Relaxed structures from a DFT study of these cases:
- trichloro(cyclopentadienyl)hafnium adsorbed on amorphous WO3 with 4.1 OH per nm² (a model of tungsten's native oxide)
- the reaction O-H* + HfCpCl3 → O-Hf(C5H5)Cl2* + HCl (HfCpCl3 = trichloro(cyclopentadienyl)hafnium) on amorphous WO3 with 4.1 OH per nm² (a model of tungsten's native oxide)
- the reaction O-H* + HfCpCl3 → O-HfCl3* + CpH (HfCpCl3 = trichloro(cyclopentadienyl)hafnium) on amorphous WO3 with 4.1 OH per nm² (a model of tungsten's native oxide)
- the reaction HfCpCl3 → Hf(C5H5)Cl2* + Cl* (HfCpCl3 = trichloro(cyclopentadienyl)hafnium) on amorphous WO3 with 4.1 OH per nm² (a model of tungsten's native oxide)

They can include metastable forms and reference structures, such as a clean host or a free molecule. Learned potentials proposed many of the starting structures, and made any amorphous part.

A slab (C5Cl2H10HfO75W24), relaxed in r2SCAN+rVV10 with the first 41 atoms held:
117
Lattice="13 0 0 -6.5 11.2583 0 0 0 32.5" pbc="T T F"
O 9.265 6.312 6
O 4.03 7.802 6.834
O 5.082 1.396 6.901
O 6.802 7.093 6.996
W 8.525 6.497 7.505
O 9.619 2.319 7.848
W 5.19 7.299 7.954
O -4.59 11.031 8.09
O 8.461 4.839 8.161
O -3.351 7.589 8.39
W 5.209 1.922 8.495
O -0.436 8.037 8.542
O 4.078 3.421 8.591
O 6.772 2.964 8.651
O 0 2.267 8.779
O 4.562 5.848 8.786
O 1.914 5.646 9.039
W 8.707 3.062 9.056
O 5.324 8.605 9.173
O 6.236 0.538 9.312
O -2.498 9.728 9.434
O 3.776 1.086 9.534
O 7.17 6.813 9.628
W -1.751 8.041 9.59
W 3.144 4.679 9.686
W -3.952 10.958 9.659
O -5.116 9.355 10.006
O -2.032 6.262 10.066
O 8.383 1.628 10.191
O 9.856 3.882 10.182
O 2.038 3.284 10.321
W 0.402 2.379 10.408
O 1.269 0.734 10.642
W 6.707 8.163 10.662
O -0.513 4.042 10.75
W 7.045 0.512 11.014
O 11.819 1.503 11.228
O 2.555 7.682 11.188
O 1.342 10.29 11.179
O 3.686 5.254 11.292
O -0.996 8.367 11.286
O 5.682 9.841 11.304
W -1.932 4.934 11.452
O 5.27 7.301 11.642
O 5.373 0.186 11.741
O -3.502 10.402 11.775
O 9.235 5.737 12.011
O 7.742 7.874 12.195
W 5.121 11.234 12.22
O -1.004 6.111 12.442
W 3.577 7.036 12.367
O 7.256 1.647 12.528
O 3.25 1.694 12.635
O 3.471 10.953 12.704
O 0.645 2.839 12.847
O 10.621 3.749 12.766
W 3.881 0.148 12.948
W -0.725 8.152 13.176
W 8.747 6.787 13.364
O -2.716 7.684 13.419
O 0.997 8.669 13.379
O 2.375 5.996 13.468
O 3.574 8.439 13.586
O -1.385 9.691 13.647
O 6.126 11.172 13.675
O 7.248 5.851 14.035
O 4.656 5.833 14.1
O 5.305 0.904 14.243
W 6.801 1.87 14.344
O 8.637 2.862 14.365
O 6.081 3.458 14.365
O 1.442 11.253 14.446
W 0.727 3.247 14.532
W 2.386 9.752 14.458
O -3.725 10.909 14.513
O 10.97 1.739 14.587
O 9.686 5.454 14.63
O 2.606 3.497 14.716
W 10.16 3.689 14.714
O -0.903 4.06 14.783
O -0.591 7.157 14.832
O 8.186 8.202 14.826
H -1.394 6.643 15.013
W 3.093 5.301 15.107
O 3.975 10.455 15.331
O 0.449 1.749 15.449
H 0.489 5.793 15.413
O 1.114 5.043 15.54
W 6.098 5.455 15.46
W 11.775 0.482 15.596
W -4.668 9.799 15.603
O 1.809 9.002 15.887
O 6.702 10.478 16.119
O 7.095 1.821 16.234
O 4.45 4.666 16.189
O 2.892 6.746 16.202
H 2.294 7.539 16.239
O 6.125 6.933 16.289
O 10.182 3.483 16.526
H 7.225 3.481 16.589
O 7.177 4.471 16.604
H 7.663 1.236 16.76
O -3.753 9.568 17.01
O 11.337 1.12 17.152
H 9.191 5.606 17.834
Hf 10.56 2.808 18.381
Cl 8.992 0.979 18.732
Cl -0.062 2.85 18.725
C 9.487 5.055 18.713
H -1.405 5.696 19.043
H 7.683 3.824 19.129
C -2.251 5.099 19.344
C 8.689 4.108 19.39
C -2.282 4.204 20.444
C 9.45 3.591 20.47
H -1.461 4.002 21.113
H 9.119 2.837 21.168

A slab (Cl3H5HfO75W24), relaxed in r2SCAN+rVV10 with the first 41 atoms held:
108
Lattice="13 0 0 -6.5 11.2583 0 0 0 32.5" pbc="T T F"
O 9.265 6.312 6
O 4.03 7.802 6.834
O 5.082 1.396 6.901
O 6.802 7.093 6.996
W 8.525 6.497 7.505
O 9.619 2.319 7.848
W 5.19 7.299 7.954
O -4.59 11.031 8.09
O 8.461 4.839 8.161
O -3.351 7.589 8.39
W 5.209 1.922 8.495
O -0.436 8.037 8.542
O 4.078 3.421 8.591
O 6.772 2.964 8.651
O 0 2.267 8.779
O 4.562 5.848 8.786
O 1.914 5.646 9.039
W 8.707 3.062 9.056
O 5.324 8.605 9.173
O 6.236 0.538 9.312
O -2.498 9.728 9.434
O 3.776 1.086 9.534
O 7.17 6.813 9.628
W -1.751 8.041 9.59
W 3.144 4.679 9.686
W -3.952 10.958 9.659
O -5.116 9.355 10.006
O -2.032 6.262 10.066
O 8.383 1.628 10.191
O 9.856 3.882 10.182
O 2.038 3.284 10.321
W 0.402 2.379 10.408
O 1.269 0.734 10.642
W 6.707 8.163 10.662
O -0.513 4.042 10.75
W 7.045 0.512 11.014
O 11.819 1.503 11.228
O 2.555 7.682 11.188
O 1.342 10.29 11.179
O 3.686 5.254 11.292
O -0.996 8.367 11.286
O 5.686 9.841 11.31
W -1.933 4.934 11.455
O 5.275 7.303 11.644
O 5.372 0.187 11.737
O -3.502 10.406 11.773
O 9.242 5.736 12.022
O 7.753 7.882 12.193
W 5.123 11.236 12.221
O -1.001 6.109 12.442
W 3.576 7.038 12.37
O 7.254 1.65 12.522
O 3.244 1.702 12.624
O 3.473 10.96 12.706
O 10.627 3.747 12.776
W 3.88 0.159 12.943
O 0.63 2.834 12.864
W -0.73 8.154 13.178
W 8.742 6.796 13.366
O -2.705 7.675 13.43
O 0.997 8.677 13.379
O 2.366 6.002 13.462
O 3.573 8.444 13.582
O -1.388 9.694 13.642
O 6.128 11.188 13.679
O 7.245 5.867 14.026
O 4.648 5.839 14.089
O 5.304 0.915 14.231
W 6.796 1.891 14.338
O 6.079 3.477 14.346
O 7.944 0.002 14.444
O 8.637 2.864 14.359
W 2.37 9.752 14.45
W 0.721 3.25 14.546
O -3.724 10.919 14.507
O 10.968 1.737 14.623
O 9.678 5.444 14.639
O 2.6 3.504 14.712
W 10.157 3.696 14.719
O -0.911 4.063 14.803
O -0.575 7.174 14.84
O 8.208 8.201 14.83
W 3.087 5.309 15.102
H -1.391 6.708 15.079
O 3.983 10.449 15.326
H 0.484 5.794 15.43
O 0.448 1.762 15.48
O 1.111 5.045 15.55
W 6.091 5.481 15.46
W 11.776 0.463 15.601
W -4.651 9.803 15.604
O 1.805 9.021 15.891
O 6.715 10.476 16.114
O 7.07 1.836 16.226
O 4.446 4.679 16.181
O 2.887 6.761 16.185
O 6.099 6.973 16.259
H 2.28 7.542 16.252
O 10.162 3.45 16.544
H 7.205 3.524 16.642
O 7.165 4.509 16.599
H 7.522 1.178 16.776
O -3.728 9.592 17.006
O 11.349 1.067 17.184
Hf 10.293 2.61 18.336
Cl 8.801 0.801 18.709
Cl -0.672 2.915 19.428
Cl 9.033 4.252 19.405

A slab (C5Cl3H11HfO75W24), relaxed in r2SCAN+rVV10 with the first 41 atoms held:
119
Lattice="13 0 0 -6.5 11.2583 0 0 0 32.5" pbc="T T F"
O 9.265 6.312 6
O 4.03 7.802 6.834
O 5.083 1.396 6.901
O 6.802 7.093 6.996
W 8.525 6.497 7.505
O 9.619 2.319 7.848
W 5.19 7.299 7.954
O -4.59 11.031 8.09
O 8.461 4.839 8.161
O -3.351 7.589 8.39
W 5.209 1.922 8.495
O -0.436 8.037 8.541
O 4.078 3.421 8.591
O 6.772 2.964 8.651
O 0 2.267 8.779
O 4.562 5.848 8.786
O 1.914 5.646 9.039
W 8.707 3.062 9.056
O 5.324 8.605 9.173
O 6.236 0.538 9.312
O -2.498 9.727 9.434
O 3.776 1.086 9.534
O 7.17 6.813 9.628
W -1.751 8.041 9.59
W 3.143 4.679 9.686
W -3.952 10.958 9.659
O -5.116 9.355 10.006
O -2.032 6.262 10.066
O 8.383 1.628 10.191
O 9.856 3.882 10.182
O 2.038 3.284 10.321
W 0.402 2.379 10.408
O 1.269 0.734 10.642
W 6.707 8.163 10.662
O -0.513 4.042 10.75
W 7.045 0.512 11.014
O 11.819 1.503 11.228
O 2.555 7.682 11.188
O 1.342 10.29 11.179
O 3.686 5.254 11.291
O -0.996 8.367 11.286
O 5.672 9.829 11.302
W -1.932 4.947 11.443
O 5.282 7.293 11.643
O 5.363 0.201 11.733
O -3.502 10.402 11.762
O 9.253 5.717 12.024
O 7.757 7.864 12.19
W 5.105 11.226 12.213
O -1 6.103 12.44
W 3.582 7.049 12.369
O 7.266 1.637 12.529
O 3.205 1.693 12.644
O 3.456 10.968 12.708
O 10.631 3.733 12.784
W 3.867 0.156 12.943
O 0.64 2.973 12.96
W -0.721 8.163 13.181
W 8.739 6.781 13.37
O -2.712 7.661 13.433
O 0.992 8.662 13.379
O 2.412 5.986 13.454
O 3.575 8.452 13.582
O -1.395 9.695 13.642
O 6.097 11.173 13.667
O 7.25 5.837 14.037
O 4.67 5.857 14.131
O 5.277 0.907 14.225
W 6.779 1.867 14.345
O 6.067 3.462 14.332
O 8.627 2.844 14.389
W 2.405 9.769 14.49
O -3.736 10.883 14.498
O 1.426 11.24 14.453
O 9.676 5.408 14.621
O 10.946 1.745 14.662
W 0.726 3.264 14.66
W 10.177 3.66 14.668
O -0.589 7.17 14.842
O 8.205 8.164 14.833
O 2.599 3.5 14.87
O -0.95 4.018 14.925
W 3.1 5.33 15.125
H -1.409 6.71 15.077
H 0.471 5.913 15.264
O 0.463 1.658 15.403
O 1.1 5.159 15.413
O 3.967 10.463 15.361
W 6.112 5.432 15.481
W 11.808 0.476 15.635
W -4.658 9.771 15.603
O 1.802 8.979 15.887
O 6.698 10.415 16.104
O 7.019 1.811 16.213
O 4.472 4.683 16.211
O 2.918 6.757 16.234
O 6.199 6.901 16.319
H 2.311 7.548 16.271
H 7.092 3.404 16.574
O 10.051 3.522 16.636
O 7.205 4.398 16.601
H 7.678 1.396 16.831
H 9.158 3.811 16.905
O -3.734 9.558 17.005
O 11.457 1.113 17.196
Cl 0.039 3.549 17.819
H -2.633 5.768 18.332
Cl 8.868 1.213 18.419
Hf 10.904 2.676 18.715
H 8.2 4.29 18.945
C -2.72 5.069 19.15
C 9.147 4.285 19.465
Cl 11.953 1.073 20.118
C -1.702 4.757 20.082
H -0.706 5.166 20.089
C 9.468 3.486 20.589
H 8.824 2.753 21.047
C 10.79 3.791 20.974
H -1.664 3.327 21.779
